Relaxed structures: I-42m Zr3GeO8(103) on Fddd RuAl2(111)

1 cell of Zr3GeO8(103) on 2 of RuAl2(111), with [010] along [10-1]; the film is strained by +0.3% and −2.9% in the plane and +1.9% along its normal. The learned potential PET-MAD placed the film on the substrate, for up to three pairs of terminations. DFT then relaxed up to 6 Å on each side of the interface, with the rest of the substrate held and the rest of the film rigid, and the same atoms of each slab alone.

The interface (48 Al, 7 Ge, 56 O, 24 Ru and 21 Zr atoms), relaxed in r2SCAN+rVV10:
156
Lattice="1.1943 4.8304 0 -9.2459 0 0 0 0 56" pbc="T T F"
Al -6.563 2.941 6.598
Al -1.94 2.941 6.598
Al -5.251 0.2 7.219
Al -0.628 0.2 7.219
Ru -4.286 2.543 7.647
Ru 0.337 2.543 7.647
Ru -6.568 4.467 8.617
Ru -1.945 4.467 8.617
Al -6.586 1.862 8.868
Al -1.963 1.862 8.868
Al -4.292 3.951 9.722
Al 0.331 3.951 9.722
Al -8.877 1.378 10.092
Al -4.254 1.378 10.092
Al -6.574 3.358 10.993
Al -1.951 3.358 10.993
Ru -6.623 0.806 11.33
Ru -2.001 0.806 11.33
Ru -4.315 2.799 12.223
Ru 0.308 2.799 12.223
Al -8.992 0.249 12.514
Al -4.369 0.249 12.514
Al -6.681 2.241 13.433
Al -2.058 2.241 13.433
Al -5.455 4.5 13.77
Al -0.832 4.5 13.77
Al -4.337 1.661 14.689
Al 0.285 1.661 14.689
Ru -7.82 3.942 14.979
Ru -3.198 3.942 14.979
Ru -6.703 1.103 15.898
Ru -2.08 1.103 15.898
Al -5.564 3.385 16.189
Al -0.941 3.385 16.189
Al -9.069 0.545 17.108
Al -4.446 0.545 17.108
Al -7.843 2.805 17.445
Al -3.22 2.805 17.445
Al -5.532 4.796 18.363
Al -0.909 4.796 18.363
Ru -5.586 2.247 18.654
Ru -0.963 2.247 18.654
Ru -7.897 4.239 19.573
Ru -3.275 4.239 19.573
Al -7.952 1.689 19.864
Al -3.329 1.689 19.864
Al -5.641 3.68 20.782
Al -1.018 3.68 20.782
Al -5.609 1.11 21.119
Al -0.986 1.11 21.119
Al -7.92 3.101 22.038
Al -3.297 3.101 22.038
Ru -7.975 0.552 22.329
Ru -3.352 0.552 22.329
Ru -1.03 2.542 23.236
Ru -5.655 2.556 23.207
Al -5.706 0.028 23.564
Al -1.089 0.011 23.568
Al -8.045 1.978 24.457
Al -3.401 1.979 24.452
Al -6.776 4.223 24.741
Al -2.151 4.232 24.772
Al -5.648 1.446 25.804
Al -1.1 1.347 25.878
Ru -4.526 3.736 25.913
Ru 0.096 3.628 26.022
Ru -7.909 0.87 26.839
Ru -3.455 0.916 26.829
Al -6.938 3.235 27.139
Al -2.302 3.31 27.236
Al -4.634 4.729 28.224
Al -0.069 2.249 28.256
Ge -3.417 1.655 29.041
O -1.698 2.843 29.075
O -4.494 3.276 29.543
O -5.859 0.926 29.786
O -8.638 2.399 29.9
Zr -6.644 2.779 30.206
O -3.147 0.679 30.622
Zr -0.759 3.685 30.88
O -7.996 4.535 30.912
Zr -4.042 4.659 31.428
O -2.662 3.2 31.636
O -5.699 3.573 31.831
O -7.079 1.487 32.033
Ge -8.663 0.714 32.25
O -0.491 2.128 32.396
O -0.641 4.697 32.799
O -4.671 1.181 32.858
Zr -2.71 1.712 33.022
Zr -6.064 2.625 33.72
O -7.348 4.47 33.667
O -4.079 3.487 33.839
O -7.981 2.127 34.523
Zr -0.148 3.61 34.454
O -1.782 2.437 34.688
O -3.111 0.325 35.021
Ge -3.537 4.481 35.193
O -5.801 1.06 35.322
O -5.974 3.609 35.685
O -0.741 0.131 35.83
Zr -8.022 0.629 35.923
Zr -2.169 1.532 36.632
O -3.459 3.358 36.572
O -0.196 2.467 36.704
O -4.092 1.036 37.436
Zr -5.499 2.523 37.354
O -7.143 1.357 37.599
O -7.277 4.071 37.934
Ge 0.348 3.396 38.107
O -0.721 4.806 38.236
O -2.089 2.524 38.598
O -4.907 3.876 38.744
Zr -2.942 4.375 38.836
Zr -7.53 0.448 39.546
O 0.426 2.273 39.485
O -5.557 1.382 39.617
Zr -1.614 1.439 40.267
O 0.987 4.781 40.349
O -3.257 0.272 40.513
O -3.392 2.986 40.848
Ge -5.012 2.311 41.021
O -6.082 3.721 41.149
O -7.45 1.439 41.512
O -1.022 2.791 41.657
Zr -8.303 3.29 41.75
O -4.935 1.188 42.399
O -1.672 0.297 42.531
Zr -2.45 4.193 42.459
Zr -6.975 0.354 43.181
O -4.373 3.696 43.263
O -7.424 4.018 43.427
O -8.752 1.901 43.762
Ge -1.123 1.215 43.923
O -2.197 2.602 44.024
O -3.53 0.302 44.436
O -6.361 1.764 44.55
Zr -4.358 2.13 44.582
O -1.075 0.072 45.286
Zr -7.811 3.18 45.343
O -5.96 4.235 45.429
O -0.398 2.595 46.21
O -3.572 3.094 46.191
Zr -1.785 4.13 46.232
O -4.771 0.896 46.595
Ge -6.39 0.211 46.772
O -7.316 1.73 47.053
O -7.802 4.307 47.608
O -2.441 0.589 47.69
Zr -0.535 1.399 47.84
Zr -3.815 2.183 48.058
O -5.168 3.949 48.13
O -2.003 2.969 48.275
Zr -6.966 2.827 48.781
O -5.364 1.776 49.314
O -8.647 1.959 49.395

The strained slab of I-42m Zr3GeO8(103) alone (7 Ge, 56 O and 21 Zr atoms), relaxed in r2SCAN+rVV10:
84
Lattice="1.1943 4.8304 0 -9.2459 0 0 0 0 33.6" pbc="T T F"
O -1.76 2.692 6.666
O -4.643 3.148 7.089
O -8.541 2.461 7.288
O -6.032 0.918 7.388
Ge -3.235 2.17 7.351
Zr -6.686 2.733 7.806
O -3.276 0.507 7.926
Zr -0.67 3.546 8.221
O -8.004 4.562 8.417
Zr -4.133 4.734 8.854
O -2.814 3.009 9.001
O -5.732 3.633 9.434
O -7.127 1.54 9.63
Ge -8.688 0.705 9.769
O -0.553 2.099 9.866
O -4.676 1.182 10.349
O -0.763 4.642 10.277
Zr -2.711 1.678 10.633
O -7.408 4.488 11.208
Zr -6.06 2.644 11.26
O -4.038 3.446 11.407
Zr -0.145 3.64 11.966
O -7.993 2.146 12.07
O -1.755 2.427 12.239
O -3.113 0.336 12.562
Ge -3.54 4.492 12.735
O -5.803 1.071 12.864
O -5.977 3.619 13.227
O -0.743 0.142 13.372
Zr -8.024 0.64 13.464
O -3.462 3.369 14.114
Zr -2.172 1.544 14.174
O -0.199 2.478 14.246
Zr -5.502 2.534 14.896
O -4.095 1.047 14.977
O -7.145 1.368 15.141
O -7.28 4.082 15.476
Ge 0.345 3.407 15.649
O -0.724 4.817 15.777
O -2.092 2.534 16.14
O -4.91 3.887 16.285
Zr -2.945 4.386 16.378
O 0.423 2.284 17.027
Zr -7.532 0.459 17.088
O -5.56 1.393 17.159
Zr -1.617 1.45 17.809
O 0.985 4.792 17.891
O -3.26 0.283 18.055
O -3.394 2.997 18.39
Ge -5.015 2.322 18.563
O -6.084 3.732 18.691
O -7.452 1.45 19.054
O -1.024 2.802 19.199
Zr -8.306 3.301 19.292
O -4.937 1.199 19.941
Zr -2.453 4.204 20.001
O -1.674 0.308 20.073
Zr -6.977 0.364 20.723
O -4.376 3.707 20.805
O -7.426 4.029 20.968
O -8.755 1.912 21.303
Ge -1.126 1.226 21.465
O -2.2 2.613 21.566
O -3.532 0.313 21.978
O -6.364 1.775 22.092
Zr -4.36 2.141 22.123
O -1.077 0.084 22.828
Zr -7.814 3.191 22.885
O -5.963 4.246 22.971
O -3.575 3.105 23.732
O -0.401 2.606 23.752
Zr -1.788 4.141 23.774
O -4.774 0.907 24.137
Ge -6.392 0.222 24.314
O -7.319 1.741 24.595
O -2.443 0.6 25.232
O -7.805 4.318 25.15
Zr -0.537 1.41 25.382
Zr -3.818 2.194 25.6
O -5.171 3.96 25.672
O -2.005 2.98 25.816
Zr -6.968 2.838 26.323
O -5.366 1.787 26.856
O -8.649 1.97 26.936

The interface (48 Al, 7 Ge, 56 O, 24 Ru and 21 Zr atoms), relaxed in r2SCAN+rVV10:
156
Lattice="1.1943 4.8304 0 -9.2459 0 0 0 0 56" pbc="T T F"
Al -6.563 2.941 6.769
Al -1.94 2.941 6.769
Al -5.251 0.2 7.39
Al -0.628 0.2 7.39
Ru -4.286 2.543 7.818
Ru 0.337 2.543 7.818
Ru -6.568 4.467 8.788
Ru -1.945 4.467 8.788
Al -6.586 1.862 9.039
Al -1.963 1.862 9.039
Al -4.292 3.951 9.893
Al 0.331 3.951 9.893
Al -8.877 1.378 10.263
Al -4.254 1.378 10.263
Al -6.574 3.358 11.164
Al -1.951 3.358 11.164
Ru -6.623 0.806 11.5
Ru -2.001 0.806 11.5
Ru -4.315 2.799 12.394
Ru 0.308 2.799 12.394
Al -8.992 0.249 12.685
Al -4.369 0.249 12.685
Al -6.681 2.241 13.604
Al -2.058 2.241 13.604
Al -5.455 4.5 13.94
Al -0.832 4.5 13.94
Al -4.337 1.661 14.859
Al 0.285 1.661 14.859
Ru -7.82 3.942 15.15
Ru -3.198 3.942 15.15
Ru -6.703 1.103 16.069
Ru -2.08 1.103 16.069
Al -5.564 3.385 16.36
Al -0.941 3.385 16.36
Al -9.069 0.545 17.278
Al -4.446 0.545 17.278
Al -7.843 2.805 17.615
Al -3.22 2.805 17.615
Al -5.532 4.796 18.534
Al -0.909 4.796 18.534
Ru -5.586 2.247 18.825
Ru -0.963 2.247 18.825
Ru -7.897 4.239 19.744
Ru -3.275 4.239 19.744
Al -7.952 1.689 20.034
Al -3.329 1.689 20.034
Al -5.641 3.68 20.953
Al -1.018 3.68 20.953
Al -5.609 1.11 21.29
Al -0.986 1.11 21.29
Al -7.92 3.101 22.209
Al -3.297 3.101 22.209
Ru -7.975 0.552 22.5
Ru -3.352 0.552 22.5
Ru -5.642 2.547 23.388
Ru -1.035 2.55 23.392
Al -5.698 0.019 23.748
Al -1.11 0.034 23.745
Al -7.977 1.981 24.63
Al -3.436 1.953 24.573
Al -6.786 4.253 24.896
Al -2.174 4.15 24.968
Al -0.985 1.483 26.003
Al -5.593 1.278 26.12
Ru 0.076 3.745 26.062
Ru -4.505 3.606 26.175
Ru -3.194 0.94 27.019
Ru -8.031 0.745 27.087
Al -7.12 3.028 27.158
Al -2.299 3.264 27.518
Al 0.388 4.789 28.341
Al -5.204 4.188 28.433
O -2.289 3.764 29.284
Zr -3.931 1.06 29.383
O -5.888 0.649 29.526
O 0.44 3.71 29.839
O -5.271 3.046 29.992
Zr -7.482 1.977 30.052
O -0.058 1.391 30.79
Zr -1.333 3.058 30.916
O -2.896 1.717 30.999
Ge -4.771 3.933 31.484
O -3.104 4.487 31.545
O -7.077 0.467 31.734
O -7.276 3.023 32.002
O -0.716 4.402 32.287
Zr -9.209 0.066 32.353
O -4.734 2.744 32.814
Zr -3.367 0.979 32.987
O -1.372 1.956 33.064
Zr -6.684 2.005 33.714
O -5.296 0.503 33.822
O -8.34 0.852 33.993
O 0.803 3.534 34.322
Ge -0.833 2.88 34.478
O -1.901 4.291 34.622
O -3.253 2.009 34.966
O -6.071 3.362 35.111
Zr -4.106 3.861 35.204
O -0.738 1.759 35.853
Zr -7.5 4.764 35.913
O -6.721 0.868 35.985
Zr -2.778 0.924 36.635
O -0.177 4.267 36.717
O -3.227 4.588 36.88
O -4.556 2.471 37.215
Ge -6.177 1.797 37.388
O -7.246 3.207 37.517
O -8.614 0.924 37.88
O -2.186 2.277 38.025
Zr -0.221 2.776 38.117
O -6.099 0.674 38.767
Zr -3.614 3.679 38.827
O -1.642 4.614 38.899
Zr -6.945 4.67 39.548
O -5.537 3.182 39.63
O 0.658 3.503 39.794
O -0.671 1.386 40.129
Ge -2.291 0.712 40.302
O -3.361 2.122 40.43
O -3.534 4.67 40.793
O -7.546 1.192 40.938
Zr -5.582 1.691 41.031
Zr 0.271 2.594 41.741
O -1.019 4.419 41.68
O -7.002 3.529 41.812
O -1.652 2.097 42.544
Zr -3.059 3.585 42.462
O -4.703 2.418 42.708
O -6.031 0.301 43.043
Ge -6.458 4.458 43.216
O -8.721 1.037 43.344
O 0.351 3.585 43.707
O -3.639 0.101 43.864
Zr -1.679 0.63 43.974
O -6.426 3.278 44.529
Zr -5.067 1.528 44.648
O -3.026 2.434 44.705
Zr -8.399 2.453 45.295
O -6.964 0.985 45.581
O -0.703 1.215 45.669
O -0.881 3.956 46.057
Ge -2.538 3.314 46.168
O -4.66 0.019 46.31
O -4.871 2.572 46.495
O -7.72 3.534 46.93
Zr -5.728 4.341 47.057
O -2.47 2.182 47.498
Zr -1.302 0.289 47.721
O -8.497 1.073 48.035
Zr -4.465 1.331 48.141
O -5.883 0.043 48.581
Ge -7.788 2.582 48.574
O -2.999 0.174 48.732
O -6.075 2.678 48.827
O 0.38 3.736 49.226

The strained slab of I-42m Zr3GeO8(103) alone (7 Ge, 56 O and 21 Zr atoms), relaxed in r2SCAN+rVV10:
84
Lattice="1.1943 4.8304 0 -9.2459 0 0 0 0 33.6" pbc="T T F"
O -2.066 4.295 6.705
O -6.162 0.907 6.766
Zr -4.266 1.058 7.287
O 0.674 3.516 7.328
Zr -7.35 2.095 7.904
O -5.323 2.963 7.91
Zr -1.18 3.186 8.135
O -0.049 1.394 8.448
O -2.876 1.962 8.56
O -3.309 4.824 9.039
Ge -4.843 3.946 9.262
O -7.082 0.527 9.474
O -0.788 4.367 9.73
O -7.212 3.097 9.785
Zr -0.022 0.149 10.025
Zr -3.316 1.044 10.619
O -4.598 2.849 10.621
O -1.351 1.809 10.827
Zr -6.675 1.995 11.445
O -5.243 0.546 11.505
O -8.322 0.862 11.695
O 0.773 3.573 11.989
Ge -0.835 2.867 12.151
O -1.893 4.288 12.222
O -3.238 2.022 12.65
O -6.056 3.375 12.796
Zr -4.091 3.874 12.888
O -0.723 1.772 13.537
Zr -7.484 4.777 13.598
O -6.706 0.881 13.669
Zr -2.763 0.937 14.319
O -0.162 4.28 14.401
O -3.212 4.601 14.565
O -4.541 2.484 14.9
Ge -6.162 1.81 15.073
O -7.231 3.22 15.201
O -8.599 0.937 15.564
O -2.171 2.29 15.709
Zr -0.206 2.789 15.802
O -6.084 0.687 16.451
Zr -3.599 3.692 16.512
O -1.627 4.627 16.583
Zr -6.929 4.683 17.233
O -5.522 3.195 17.315
O 0.673 3.516 17.479
O -0.656 1.399 17.814
Ge -2.276 0.725 17.986
O -3.346 2.135 18.115
O -3.519 4.683 18.478
O -7.531 1.205 18.623
Zr -5.567 1.704 18.716
Zr 0.286 2.607 19.425
O -1.004 4.432 19.365
O -6.987 3.542 19.497
Zr -3.044 3.598 20.147
O -1.637 2.11 20.229
O -4.688 2.431 20.392
O -6.016 0.315 20.727
Ge -6.443 4.471 20.9
O -8.706 1.05 21.029
O 0.366 3.598 21.391
O -3.624 0.114 21.548
Zr -1.664 0.643 21.658
O -6.411 3.291 22.213
Zr -5.052 1.541 22.332
O -3.011 2.447 22.389
Zr -8.384 2.466 22.979
O -6.949 0.998 23.266
O -0.689 1.228 23.354
O -0.866 3.969 23.741
Ge -2.523 3.327 23.852
O -4.645 0.032 23.995
O -4.856 2.585 24.179
O -7.705 3.547 24.614
Zr -5.713 4.354 24.742
O -2.455 2.195 25.182
Zr -1.287 0.301 25.405
O -8.482 1.086 25.72
Zr -4.45 1.345 25.825
O -5.868 0.056 26.265
Ge -7.773 2.595 26.258
O -2.984 0.187 26.416
O -6.06 2.691 26.512
O 0.395 3.749 26.91
